Relaxed surfaces of As3P11B14 (C2)

Miller indices refer to the conventional cell with roughly a = 16.5 Å, b = 4.6 Å, c = 10.2 Å, beta = 119.7°. A slab's termination, or an adsorbate's site, needn't be the most stable one. Unless it was free, the lattice is the bulk crystal's, which may come from another functional.

A (31-2) slab (12 As, 56 B and 44 P atoms), relaxed in r2SCAN+rVV10 with the first 56 atoms held:
112
Lattice="9.7181 0 0 1.0784 10.6908 0 0 0 25.2921" pbc="T T F"
P 7.019 0.766 10.24
B 3.213 1.133 10.196
P 1.63 2.296 10.231
P 5.925 3.824 10.24
B 2.172 4.205 10.229
B 6.449 5.718 10.192
P 4.851 6.859 10.243
P 9.176 8.399 10.244
P 3.779 9.925 10.239
B 9.689 10.298 10.18
B 7.527 2.667 10.299
P 0.549 5.348 10.251
B 1.052 7.248 10.313
B 5.368 8.764 10.28
B 5.988 0.334 11.86
As 4.329 1.533 11.858
B 0.559 1.957 11.854
P 8.646 3.056 11.862
B 4.861 3.514 11.864
P 3.223 4.588 11.851
B 9.223 4.927 11.862
As 7.557 6.11 11.862
B 3.77 6.475 11.862
P 2.174 7.631 11.872
B 8.107 8.083 11.866
P 6.47 9.162 11.859
B 2.74 9.512 11.858
As 10.787 10.684 11.863
B 7.53 2.661 13.42
B 2.133 4.188 13.435
B 5.369 8.773 13.432
P 7.018 0.762 13.483
B 3.21 1.128 13.52
P 1.62 2.289 13.479
P 5.939 3.821 13.48
P 0.55 5.351 13.471
B 6.447 5.722 13.539
P 4.845 6.879 13.48
B 1.092 7.26 13.469
P 9.187 8.402 13.491
P 3.771 9.913 13.483
B 9.69 10.302 13.553
B 5.949 0.447 15.106
P 4.311 1.525 15.099
B 0.582 1.876 15.098
As 8.628 3.048 15.103
B 4.908 3.389 15.1
As 3.249 4.587 15.098
B 9.197 5.011 15.094
P 7.566 6.11 15.102
B 3.78 6.568 15.104
P 2.143 7.643 15.091
B 8.143 7.982 15.102
As 6.477 9.165 15.102
B 2.69 9.529 15.102
P 1.094 10.685 15.112
P 6.955 0.731 6.882
P 1.597 2.277 6.906
P 5.84 3.805 6.897
P 10.194 5.303 6.876
P 4.798 6.821 6.882
P 9.106 8.387 6.875
P 3.699 9.928 6.876
B 7.255 2.573 7.3
B 0.787 7.147 7.291
B 5.096 8.676 7.297
B 3.023 1.064 7.352
B 1.931 4.122 7.373
B 6.248 5.64 7.355
B 9.488 10.227 7.357
P 0.041 0.013 8.605
B 5.946 0.45 8.621
P 4.345 1.547 8.613
B 0.583 1.881 8.616
As 8.656 3.066 8.603
B 4.842 3.427 8.631
P 3.279 4.585 8.627
B 9.196 5.022 8.625
P 7.592 6.121 8.606
B 3.822 6.448 8.619
As 2.175 7.634 8.608
B 8.142 7.98 8.615
As 6.501 9.175 8.597
B 2.712 9.59 8.616
P 7.044 0.777 16.731
B 3.23 1.137 16.697
P 1.655 2.289 16.722
P 5.962 3.823 16.73
P 0.562 5.361 16.721
B 6.462 5.721 16.686
P 4.881 6.888 16.725
B 1.069 7.248 16.7
P 9.217 8.405 16.712
P 3.792 9.939 16.724
B 9.716 10.31 16.71
B 7.526 2.664 16.807
B 2.122 4.185 16.771
B 5.361 8.774 16.796
B 5.732 0.262 17.994
B 0.302 1.815 17.962
B 4.611 3.394 17.989
B 8.969 4.848 17.988
B 3.562 6.379 17.988
B 7.875 7.964 17.981
B 2.446 9.521 17.987
P 9.647 0 18.44
P 8.627 3.03 18.462
P 3.183 4.568 18.461
P 6.452 9.144 18.466
As 4.238 1.494 18.583
As 7.47 6.072 18.577
As 2.078 7.62 18.582

A (31-2) slab (12 As, 56 B and 44 P atoms), relaxed in r2SCAN+rVV10 with the first 56 atoms held:
112
Lattice="9.7181 0 0 1.0784 10.6908 0 0 0 25.3021" pbc="T T F"
P 0.008 0.001 10.191
B 5.941 0.459 10.193
P 4.303 1.534 10.18
B 0.585 1.873 10.192
As 8.638 3.056 10.191
B 4.85 3.42 10.191
P 3.254 4.576 10.201
B 9.188 5.029 10.196
P 7.55 6.107 10.188
B 3.82 6.457 10.187
As 2.149 7.63 10.192
B 8.147 7.971 10.189
As 6.488 9.169 10.187
B 2.717 9.593 10.183
B 9.689 10.298 11.749
P 7.019 0.766 11.809
B 3.213 1.133 11.765
P 1.63 2.296 11.8
P 5.925 3.824 11.809
B 2.172 4.205 11.798
P 0.549 5.348 11.82
B 6.449 5.718 11.761
P 4.851 6.859 11.812
P 9.176 8.399 11.813
B 5.368 8.764 11.849
P 3.779 9.925 11.808
B 7.527 2.667 11.868
B 1.052 7.248 11.882
B 5.988 0.334 13.429
As 4.329 1.533 13.427
B 0.559 1.957 13.423
P 8.646 3.056 13.431
B 4.861 3.514 13.433
P 3.223 4.588 13.42
B 9.223 4.927 13.431
As 7.557 6.11 13.431
B 3.77 6.475 13.431
P 2.174 7.631 13.441
B 8.107 8.083 13.435
P 6.47 9.162 13.428
B 2.74 9.512 13.427
As 10.787 10.684 13.432
P 1.62 2.289 15.048
B 7.53 2.661 14.989
P 5.939 3.821 15.049
B 2.133 4.188 15.004
P 0.55 5.351 15.04
P 4.845 6.879 15.049
B 1.092 7.26 15.038
B 5.369 8.773 15.001
P 7.018 0.762 15.052
B 3.21 1.128 15.089
B 6.447 5.722 15.108
P 9.187 8.402 15.06
P 3.771 9.913 15.051
B 9.69 10.302 15.122
As 3.133 4.532 6.714
As 7.479 6.088 6.708
As 10.705 10.668 6.711
P 4.292 1.494 6.848
P 8.607 3.045 6.826
P 2.138 7.624 6.827
P 6.421 9.167 6.832
B 5.701 0.29 7.33
B 0.313 1.868 7.31
B 4.639 3.316 7.304
B 8.969 4.853 7.302
B 3.545 6.422 7.302
B 7.849 7.992 7.302
B 2.481 9.442 7.298
B 7.527 2.668 8.503
B 1.046 7.244 8.489
B 5.359 8.765 8.514
P 7.048 0.783 8.569
B 3.244 1.146 8.554
P 1.657 2.298 8.58
P 5.953 3.822 8.567
B 2.141 4.196 8.62
P 0.562 5.36 8.57
B 6.465 5.715 8.586
P 4.887 6.867 8.565
P 9.203 8.409 8.563
P 3.801 9.946 8.558
B 9.703 10.306 8.605
P 0.044 0.005 16.682
B 5.944 0.44 16.673
P 4.344 1.536 16.682
B 0.587 1.87 16.67
As 8.66 3.058 16.686
B 4.9 3.397 16.673
As 3.262 4.597 16.688
B 9.197 5.018 16.666
P 7.594 6.12 16.689
B 3.784 6.562 16.672
P 2.183 7.656 16.661
B 8.148 7.977 16.679
As 6.504 9.169 16.69
B 2.683 9.533 16.66
B 3.003 1.059 17.937
B 6.244 5.64 17.936
B 0.863 7.174 17.929
B 9.491 10.233 17.927
B 7.271 2.57 18.002
B 1.856 4.096 17.989
B 5.1 8.679 17.991
P 6.956 0.727 18.41
P 1.557 2.243 18.414
P 5.864 3.801 18.415
P 10.179 5.35 18.414
P 4.792 6.839 18.411
P 9.159 8.385 18.387
P 3.684 9.91 18.393

A (211) slab (21 As, 98 B and 77 P atoms), relaxed in r2SCAN+rVV10 with the first 84 atoms held:
196
Lattice="11.2231 0 0 -3.7427 18.5163 0 0 0 23.7084" pbc="T T F"
P 5.614 -0.001 10.234
P 11.206 0.003 10.242
B -0.001 1.967 10.236
B 5.547 1.966 10.223
P 1.863 2.648 10.244
As 7.48 2.637 10.24
B 1.815 4.614 10.23
B 7.479 4.681 10.224
As 3.742 5.292 10.234
P 9.351 5.29 10.23
B 3.742 7.341 10.242
B 9.302 7.257 10.228
As 0.002 7.944 10.224
P 5.625 7.942 10.23
P 1.869 10.585 10.232
P 7.5 10.581 10.224
B 7.504 12.545 10.188
P -1.872 13.212 10.236
P 3.745 13.23 10.226
B 3.768 15.188 10.187
P -0.006 15.868 10.237
P 5.606 15.88 10.22
B 0.028 17.824 10.18
B 5.606 17.864 10.217
B 5.662 9.907 10.289
B -0.008 9.995 10.25
B 1.906 12.552 10.286
B -1.85 15.186 10.272
As 2.808 0.009 11.843
P 8.431 0.007 11.849
P 10.306 2.645 11.844
B -0.913 4.61 11.808
P 6.551 5.295 11.846
B 6.575 7.253 11.807
P 8.413 7.945 11.839
B 2.835 9.888 11.799
B 8.412 9.929 11.837
B 4.611 12.547 11.843
B 0.879 15.195 11.85
B 6.543 15.262 11.844
P -2.808 15.871 11.85
B -2.857 17.838 11.848
B 8.468 1.972 11.909
B 2.799 2.06 11.87
P 4.676 2.649 11.852
B 4.713 4.617 11.906
P 0.935 5.276 11.856
B 0.957 7.251 11.892
P 2.801 7.933 11.857
P -0.953 10.584 11.861
P 4.678 10.58 11.854
B -0.937 12.548 11.856
P 0.927 13.229 11.864
As 6.544 13.218 11.86
As 2.806 15.873 11.853
B 2.806 17.922 11.862
B 5.641 1.953 13.419
B -1.849 15.191 13.428
B 5.639 17.834 13.426
P 11.219 0.01 13.459
B -0.004 1.994 13.457
P 1.854 2.649 13.481
P 7.485 2.645 13.474
B 1.869 4.613 13.476
B 7.417 4.612 13.462
P 3.733 5.294 13.484
As 9.35 5.283 13.479
B 3.686 7.259 13.469
B 9.35 7.327 13.464
P -0.001 7.935 13.47
As 5.612 7.938 13.473
B -0.05 9.902 13.468
B 5.612 9.986 13.482
As 1.872 10.59 13.463
P 7.495 10.587 13.469
B 1.863 12.641 13.49
B 7.532 12.553 13.529
P -1.853 13.226 13.464
P 3.74 13.23 13.472
B 3.777 15.198 13.526
P -0.001 15.857 13.476
P 5.615 15.876 13.466
B 0.021 17.832 13.512
P 1.865 18.514 13.477
As 1.952 2.585 6.746
As 9.441 5.253 6.732
P 5.683 7.873 6.847
P 1.911 10.531 6.839
As 1.937 18.447 6.76
P 7.514 2.628 6.881
P 3.784 5.295 6.892
P 0.042 7.952 6.887
P 7.569 10.538 6.894
P -1.843 13.15 6.86
P 3.816 13.216 6.868
P 0.056 15.829 6.867
P 5.62 15.834 6.889
P -3.726 18.482 6.893
B 0.167 1.819 7.34
B 5.821 1.861 7.345
B 2.089 4.518 7.347
B 7.674 4.481 7.336
B 9.573 7.185 7.345
B 5.883 9.723 7.293
B 2.139 12.384 7.283
B -1.622 15.004 7.286
B 0.14 17.684 7.333
B 3.974 7.154 7.358
B 0.21 9.811 7.363
B 7.671 12.415 7.351
B 3.915 15.079 7.352
B 5.804 17.686 7.366
B 0.967 7.242 8.549
P 2.783 0.032 8.61
P 8.397 0.019 8.602
B 2.825 1.986 8.642
B 8.45 1.963 8.554
P 4.651 2.66 8.602
P 10.271 2.657 8.615
B -0.933 4.618 8.625
B 4.717 4.609 8.556
P 0.9 5.295 8.605
P 6.535 5.318 8.601
B 6.54 7.278 8.594
P 8.383 7.944 8.615
P 2.779 7.956 8.603
B 2.725 9.902 8.591
B 8.429 9.897 8.626
P -0.969 10.606 8.629
As 4.653 10.58 8.589
B -0.999 12.547 8.602
B 4.676 12.61 8.605
As 0.918 13.237 8.588
P 6.513 13.246 8.605
B 6.493 15.193 8.603
B 0.937 15.272 8.615
As -2.826 15.888 8.58
P 2.779 15.91 8.618
B -2.809 17.926 8.619
B 2.834 17.86 8.648
P 2.774 0.023 15.094
As 8.404 0.025 15.118
B 2.752 1.968 15.094
B 8.417 2.066 15.107
As 4.659 2.673 15.115
P 10.272 2.674 15.088
B 4.663 4.714 15.118
P 0.92 5.32 15.094
P 6.515 5.312 15.1
B 0.931 7.274 15.075
B 6.593 7.257 15.149
P 2.763 7.944 15.095
P 8.409 7.958 15.096
B 2.833 9.895 15.145
B 8.428 9.908 15.073
P -0.969 10.595 15.077
P 4.655 10.595 15.107
B 4.686 12.539 15.07
B -0.922 12.559 15.074
P 0.908 13.248 15.1
P 6.516 13.233 15.1
B 0.94 15.196 15.094
B 6.49 15.183 15.092
As -2.827 15.883 15.121
P 2.778 15.882 15.096
B 2.752 17.831 15.096
B -2.81 17.917 15.088
B -0.892 4.615 15.156
B 0.196 1.846 16.349
B 2.08 4.495 16.342
B 3.922 7.109 16.345
B 5.872 1.797 16.415
B 7.665 4.457 16.35
B 9.524 7.096 16.364
B 5.785 9.745 16.367
B 0.197 9.808 16.354
B 2.046 12.409 16.359
B 7.701 12.472 16.369
B -1.584 15.036 16.406
B 3.952 15.135 16.377
B 0.191 17.72 16.352
B 5.898 17.694 16.412
P 1.891 2.629 16.807
P 9.362 5.242 16.822
P 5.624 7.888 16.816
P 1.893 10.56 16.821
P -1.789 13.177 16.813
P 5.672 15.837 16.837
P 0.092 15.85 16.824
P -3.645 18.508 16.846
P 1.905 18.453 16.832
P 7.552 2.613 16.863
P 3.766 5.271 16.85
As 3.818 13.19 16.949
As 0.065 7.881 16.971
As 7.559 10.531 16.957

A (11-1) slab (9 As, 42 B and 33 P atoms), relaxed in r2SCAN+rVV10 with the first 32 atoms held:
84
Lattice="8.5714 0 0 -2.4473 9.4049 0 0 0 26.3169" pbc="T T F"
As -0.007 4.472 11.015
P 3.062 9.176 11.026
B 3.671 5.389 11.116
B 0.563 0.724 11.177
P 3.077 3.582 11.608
P 6.121 8.297 11.613
B 6.667 4.527 11.794
B 1.266 9.228 11.825
P 6.118 2.692 12.202
P 0.616 7.412 12.21
B 4.309 8.421 12.345
B 1.263 3.645 12.386
P 0.614 1.834 12.802
As 3.674 6.535 12.807
B 4.303 2.785 12.948
B -1.229 7.461 12.893
P 3.679 0.973 13.41
P 6.733 5.658 13.402
B 7.348 1.886 13.504
B 1.78 6.61 13.581
P 6.724 0.087 13.99
P 1.229 4.775 13.996
B 1.855 1.084 14.131
B 4.934 5.715 14.199
P 4.284 3.891 14.596
As -1.214 8.6 14.593
B 4.886 0.169 14.735
B -0.582 4.92 14.724
As 7.339 3.037 15.19
P 1.837 7.741 15.201
B 2.447 3.954 15.291
B 5.462 8.694 15.353
P 1.308 0.366 7.31
P 4.35 4.939 7.323
B 2.474 1.829 7.607
B 5.522 6.392 7.565
B 4.085 1.312 7.907
P 7.32 4.031 7.889
B -1.435 5.89 7.905
P 1.782 8.854 7.968
B 8.332 0.38 8.387
B 2.781 5.029 8.405
As 4.919 8.032 8.546
P 1.876 3.341 8.603
B -0.058 8.79 8.678
B 5.525 4.169 8.779
P 4.912 2.395 9.232
P -0.642 7.039 9.217
B 0.012 3.382 9.274
B 3.008 8.132 9.351
P 7.963 1.585 9.801
P 2.448 6.295 9.784
B 3.087 2.483 9.993
B 6.14 7.132 10.06
As 2.429 0.568 10.409
P 5.49 5.301 10.425
B 6.113 1.591 10.547
B 0.634 6.35 10.537
P 1.847 2.16 15.802
P 4.896 6.871 15.811
B 5.447 3.087 15.938
B 0.05 7.781 15.979
P 4.908 1.256 16.358
P -0.595 5.972 16.365
B 3.078 6.969 16.54
B 0.032 2.196 16.609
P 7.909 0.391 17.024
As 2.404 5.09 17.037
B 3.114 1.394 17.1
B 6.165 6.088 17.072
P 5.55 4.315 17.564
P 0.021 9.038 17.581
B 6.044 0.418 17.705
B 0.466 5.118 17.769
B 3.758 4.006 18.045
B -1.809 8.772 18.006
P 3.081 7.991 18.234
P 0.024 3.263 18.298
B 6.715 3.171 18.53
B 1.187 7.871 18.513
P 3.45 2.362 18.859
As 6.483 7.06 18.97
P 0.246 6.429 19.271
As 5.719 1.681 19.393

A (40-1) slab (9 As, 42 B and 33 P atoms), relaxed in r2SCAN+rVV10 with the first 30 atoms held:
84
Lattice="4.5819 0 0 2.2909 17.8912 0 0 0 26.0567" pbc="T T F"
As 4.581 14.083 10.904
B 3.402 12.422 11.046
P 4.576 10.853 11.202
B 3.402 9.283 11.326
As 4.584 7.623 11.481
B 3.402 5.964 11.636
P 4.576 4.393 11.76
B 3.402 2.825 11.916
As 4.581 1.164 12.058
B 5.683 17.398 12.227
P 2.292 15.835 12.364
B 5.78 14.212 12.563
P 2.292 12.59 12.658
B 5.719 11.001 12.817
P 2.297 9.396 12.948
B 1.19 7.77 13.143
P 2.29 6.149 13.237
B 1.168 4.538 13.341
P 2.288 2.93 13.534
B 1.168 1.322 13.727
P 4.581 17.602 13.831
B 3.481 15.982 13.926
P 4.588 14.356 14.12
B 3.428 12.751 14.252
P 4.583 11.162 14.411
B 3.489 9.54 14.505
P 4.583 7.917 14.705
B 3.392 6.354 14.841
As 4.581 4.697 15.01
B 3.402 3.035 15.152
P 2.45 2.571 7.102
As 4.723 17.096 7.128
B 1.456 0.961 7.574
P 4.637 13.796 7.561
B 1.861 4.325 7.715
As 4.674 10.507 7.724
B 3.718 15.464 7.86
P 4.399 7.192 8.078
B 3.69 12.224 8.164
B 3.202 5.483 8.383
B 3.624 8.884 8.418
P 4.667 4.186 8.577
B 3.598 2.532 8.725
P 4.636 0.912 8.85
B 5.804 17.186 8.997
P 2.293 15.566 9.113
B 5.784 13.937 9.224
P 2.268 12.304 9.423
B 5.726 10.705 9.59
B 1.095 7.424 9.742
P 2.216 9.068 9.687
P 2.261 5.841 10.038
B 1.149 4.258 10.223
P 2.35 2.681 10.303
B 1.253 1.05 10.417
P 4.61 17.313 10.578
B 3.409 15.756 10.74
P 4.569 1.462 15.314
B 5.685 17.781 15.434
As 2.268 16.121 15.586
B 5.66 14.458 15.74
P 2.269 12.903 15.826
B 5.72 11.345 15.989
As 2.334 9.691 16.235
B 1.119 8.018 16.367
P 2.27 6.444 16.491
B 1.196 4.825 16.685
P 2.255 3.19 16.78
B 1.119 1.597 16.933
P 4.526 17.883 17.068
P 4.443 14.639 17.342
B 3.424 16.277 17.261
B 3.343 13.002 17.45
B 3.852 9.786 17.601
P 4.681 11.578 17.64
B 3.693 6.555 17.747
B 3.685 3.287 18.02
P 4.701 8.166 18.144
B 3.661 0.065 18.317
P 4.614 4.96 18.336
P 4.617 1.717 18.645
B 5.872 14.691 18.567
P 2.27 16.343 18.923
As 1.909 12.826 19.043

A (20-1) slab (12 As, 56 B and 44 P atoms), relaxed in r2SCAN+rVV10 with the first 50 atoms held:
112
Lattice="9.1638 0 0 2.2909 9.4442 0 0 0 29.4377" pbc="T T F"
B 5.719 8.599 11.407
B 10.301 8.599 11.407
P 4.588 5.011 11.692
P 9.17 5.011 11.692
B 1.112 1.35 12.002
B 5.693 1.35 12.002
P 2.292 7.237 12.241
P 6.874 7.237 12.241
B 3.481 3.631 12.574
B 8.063 3.631 12.574
P 4.576 9.434 12.797
P 9.157 9.434 12.797
B 5.78 5.817 13.031
B 10.362 5.817 13.031
P 4.581 2.213 13.363
P 9.163 2.213 13.363
B 3.402 8.089 13.619
B 7.984 8.089 13.619
P 2.292 4.442 13.917
P 6.874 4.442 13.917
B 3.459 0.807 14.158
B 8.041 0.807 14.158
As 4.581 6.655 14.469
As 9.163 6.655 14.469
B 1.101 3.094 14.719
B 5.683 3.094 14.719
P 2.288 8.887 15.03
P 6.87 8.887 15.03
B 3.392 5.236 15.342
B 7.974 5.236 15.342
As 2.29 1.676 15.592
As 6.872 1.676 15.592
B 5.75 7.523 15.903
B 10.332 7.523 15.903
P 4.583 3.888 16.144
P 9.165 3.888 16.144
B 1.111 0.241 16.442
B 5.693 0.241 16.442
P 2.29 6.118 16.698
P 6.872 6.118 16.698
B 3.489 2.513 17.029
B 8.071 2.513 17.029
P 4.576 8.341 17.264
P 9.157 8.341 17.264
B 1.19 4.699 17.487
B 5.772 4.699 17.487
P 4.583 1.094 17.82
P 9.164 1.094 17.82
B 3.402 6.981 18.059
B 7.984 6.981 18.059
P 4.302 6.419 7.234
P 8.732 6.148 7.289
B 8.71 0.706 7.546
As 7.169 8.035 7.556
As 2.4 8.149 7.752
B 0.7 1.902 7.892
B 6.495 3.173 7.985
B 7.713 4.485 8.154
P 2.296 1.05 8.324
P 6.99 1.194 8.317
B 3.657 5.053 8.336
B 10.138 6.835 8.607
B 5.71 6.939 8.63
P 4.674 3.44 8.811
P 9.141 3.366 8.91
B 8.09 9.163 9.121
B 3.496 9.128 9.288
P 6.799 5.546 9.511
P 2.204 5.573 9.478
B 3.521 1.94 9.601
B 8.126 1.907 9.8
P 9.18 7.799 10.012
P 4.62 7.75 10.05
B 1.111 4.191 10.269
B 5.683 4.225 10.348
P 4.614 0.539 10.507
P 9.187 0.502 10.631
B 8.008 6.419 10.849
B 3.441 6.405 10.871
As 2.327 2.772 11.096
As 6.873 2.774 11.173
P 6.879 3.322 18.334
P 2.323 3.321 18.404
B 5.71 9.15 18.672
B 10.305 9.173 18.661
As 9.191 5.59 18.887
As 4.597 5.547 18.993
B 5.736 1.905 19.111
B 1.142 1.957 19.204
P 6.877 7.745 19.478
P 2.347 7.829 19.466
B 8.01 4.131 19.713
B 3.432 4.087 19.873
P 6.819 0.562 19.992
P 2.213 0.581 20.053
B 10.434 6.453 20.296
B 5.768 6.434 20.456
P 4.681 2.681 20.635
P 9.121 2.747 20.599
B 8.021 8.577 20.812
B 3.41 8.644 20.919
B 3.677 1.11 21.153
P 2.299 5.007 21.2
P 6.971 4.958 21.238
B 7.69 1.623 21.382
B 6.48 2.992 21.516
B 9.836 4.234 21.623
P 9.346 7.375 21.657
B 8.72 5.495 21.937
P 4.775 7.471 21.853
As 6.553 9.09 22.338
As 11.026 9.302 22.39

A (001) slab (12 As, 56 B and 44 P atoms), relaxed in r2SCAN+rVV10 with the first 58 atoms held:
112
Lattice="8.5714 0 0 2.4493 8.8304 0 0 0 31.669" pbc="T T F"
P 7.973 0.172 11.375
P 9.198 4.588 11.375
B 7.384 3.872 11.687
B 8.609 8.287 11.687
As 4.889 1.022 12.023
As 6.114 5.437 12.023
B 2.993 0.304 12.328
B 4.217 4.719 12.328
P 1.834 1.862 12.637
P 3.059 6.277 12.637
B 8.568 1.225 12.923
B 9.792 5.64 12.923
P 7.35 2.717 13.278
P 8.575 7.132 13.278
B 5.54 2.075 13.652
B 6.764 6.491 13.652
P 4.283 3.566 13.921
P 5.507 7.981 13.921
B 2.484 2.831 14.233
B 3.708 7.246 14.233
As 1.224 4.413 14.556
As 2.449 8.829 14.556
B 7.901 3.706 14.879
B 9.125 8.121 14.879
P 5.513 0.847 15.192
P 6.737 5.262 15.192
B 3.668 0.217 15.46
B 4.892 4.632 15.46
P 2.447 1.7 15.835
P 3.671 6.115 15.835
B 0.634 1.048 16.19
B 1.859 5.463 16.19
P 7.959 2.541 16.475
P 9.183 6.956 16.475
B 6.163 1.802 16.784
B 7.387 6.217 16.784
As 4.907 3.395 17.09
As 6.132 7.81 17.09
B 3.012 2.707 17.425
B 4.237 7.123 17.425
P 1.826 4.255 17.738
P 3.051 8.67 17.738
B 8.56 3.578 18.057
B 9.784 7.993 18.057
P 6.128 0.677 18.387
P 7.353 5.092 18.387
B 4.305 0.03 18.726
B 5.529 4.445 18.726
P 3.063 1.531 19.003
P 4.288 5.946 19.003
B 1.225 0.884 19.281
B 2.45 5.299 19.281
P 8.567 2.378 19.62
P 9.791 6.793 19.62
B 6.752 1.702 19.95
B 7.977 6.117 19.95
P 5.526 3.229 20.269
P 6.751 7.644 20.269
P 7.512 7.067 7.045
P 3.246 3.997 7.535
P 4.412 8.318 7.475
B 5.747 6.926 7.674
As 7.435 0.429 7.958
B 4.817 2.905 7.97
As 8.326 4.767 8.046
B 1.461 3.476 8.099
B 2.707 7.831 8.209
B 6.321 3.87 8.529
B 8.05 8.399 8.504
P 4.406 1.17 8.767
P 5.441 5.55 8.933
B 2.517 0.593 9.084
B 3.617 4.987 9.236
P 1.24 2.074 9.443
P 2.393 6.441 9.477
B 7.991 1.373 9.783
B 9.126 5.762 9.807
P 6.745 2.86 10.132
P 7.97 7.304 10.118
B 4.916 2.228 10.406
B 6.13 6.692 10.402
P 3.663 3.735 10.744
P 4.898 8.198 10.695
B 1.861 3.067 11.067
B 3.07 7.496 11.055
B 3.72 2.497 20.58
B 4.939 6.967 20.576
As 2.479 4.079 20.906
As 3.654 8.539 20.947
B 9.119 3.351 21.2
B 10.327 7.809 21.201
P 6.695 0.516 21.527
P 7.968 4.893 21.501
B 6.143 4.267 21.855
B 7.346 8.634 21.858
P 3.64 1.327 22.232
P 4.993 5.808 22.184
B 3.186 5.188 22.506
B 1.8 0.788 22.623
P 1.87 6.555 22.725
P 9.041 2.254 22.887
B 8.826 5.547 23.124
B 7.211 1.475 23.154
B 4.126 2.701 23.463
B 5.512 7.109 23.549
As 7.601 7.339 23.597
As 6.076 3.175 23.692
B 9.566 3.968 23.686
B 2.369 7.873 24.002
P 2.884 4.045 24.095
P 4.246 8.399 24.255
P 7.032 0.066 24.62

A (31-1) slab (9 As, 42 B and 33 P atoms), relaxed in r2SCAN+rVV10 with the first 32 atoms held:
84
Lattice="9.7181 0 0 4.3188 9.839 0 0 0 24.5188" pbc="T T F"
B 4.349 6.591 10.398
P 5.93 0.048 10.544
B 7.001 1.705 10.46
P 3.248 4.977 10.538
B 0.032 0.058 10.921
B 6.978 4.922 10.884
P 5.939 3.258 11.041
As 12.959 8.181 11.045
B 9.748 3.142 11.4
B 7.029 8.123 11.405
P 8.632 1.542 11.547
P 5.948 6.464 11.533
B 9.746 6.474 11.928
B 2.699 1.473 12
As 8.65 4.744 12.043
P 5.953 9.659 12.055
B 2.652 4.689 12.379
B 9.707 9.589 12.429
P 8.624 7.954 12.548
P 1.621 3.021 12.554
B 5.426 2.92 12.91
B 12.409 7.878 12.994
P 4.336 1.293 13.059
P 11.34 6.226 13.054
B 8.055 1.252 13.396
B 5.43 6.205 13.421
As 4.31 4.501 13.562
P 11.329 9.434 13.562
B 5.429 9.317 13.918
B 8.081 4.431 13.981
P 7.01 2.775 14.064
P 4.328 7.704 14.058
P 9.524 7.018 7.073
As 11.514 5.607 7.336
B 10.195 8.753 7.343
P 4.763 0.477 7.433
B 5.743 2.087 7.757
B 3.097 7.038 7.757
P 4.758 3.724 7.932
P 11.968 8.711 7.971
B 8.672 0.404 8.065
B 5.847 5.246 8.232
As 7.644 2.043 8.326
P 4.884 6.898 8.459
B 8.616 3.713 8.622
B 5.897 8.511 8.655
P 0.593 0.276 8.947
B 8.683 6.857 8.892
P 7.594 5.236 8.978
B 1.491 1.921 9.154
B 4.335 0.176 9.374
B 11.336 5.181 9.442
P 10.27 3.529 9.504
P 7.592 8.38 9.502
B 4.337 3.484 9.908
B 11.275 8.349 9.909
As 3.247 1.771 10.027
P 10.247 6.698 10.066
B 10.831 2.787 14.426
B 8.111 7.672 14.429
As 9.686 1.014 14.556
P 7.057 6.021 14.554
B 10.858 5.93 14.932
B 3.827 1.047 14.973
P 7.079 9.219 15.045
P 9.751 4.318 15.055
B 10.781 9.229 15.441
P 2.732 2.603 15.566
B 3.776 4.273 15.564
As 9.69 7.449 15.76
B 6.493 2.53 15.942
B 3.736 7.399 15.93
P 5.416 0.887 16.126
P 2.66 5.762 16.15
B 6.127 5.738 16.203
P 12.479 9.016 16.284
B 9.681 3.284 16.663
P 5.432 4.043 16.656
B 6.159 9.008 16.7
B 9.03 0.693 16.947
B 1.398 2.348 16.909
P 8.121 2.375 17.104
As 5.369 7.254 17.321
P 1.107 0.654 17.674
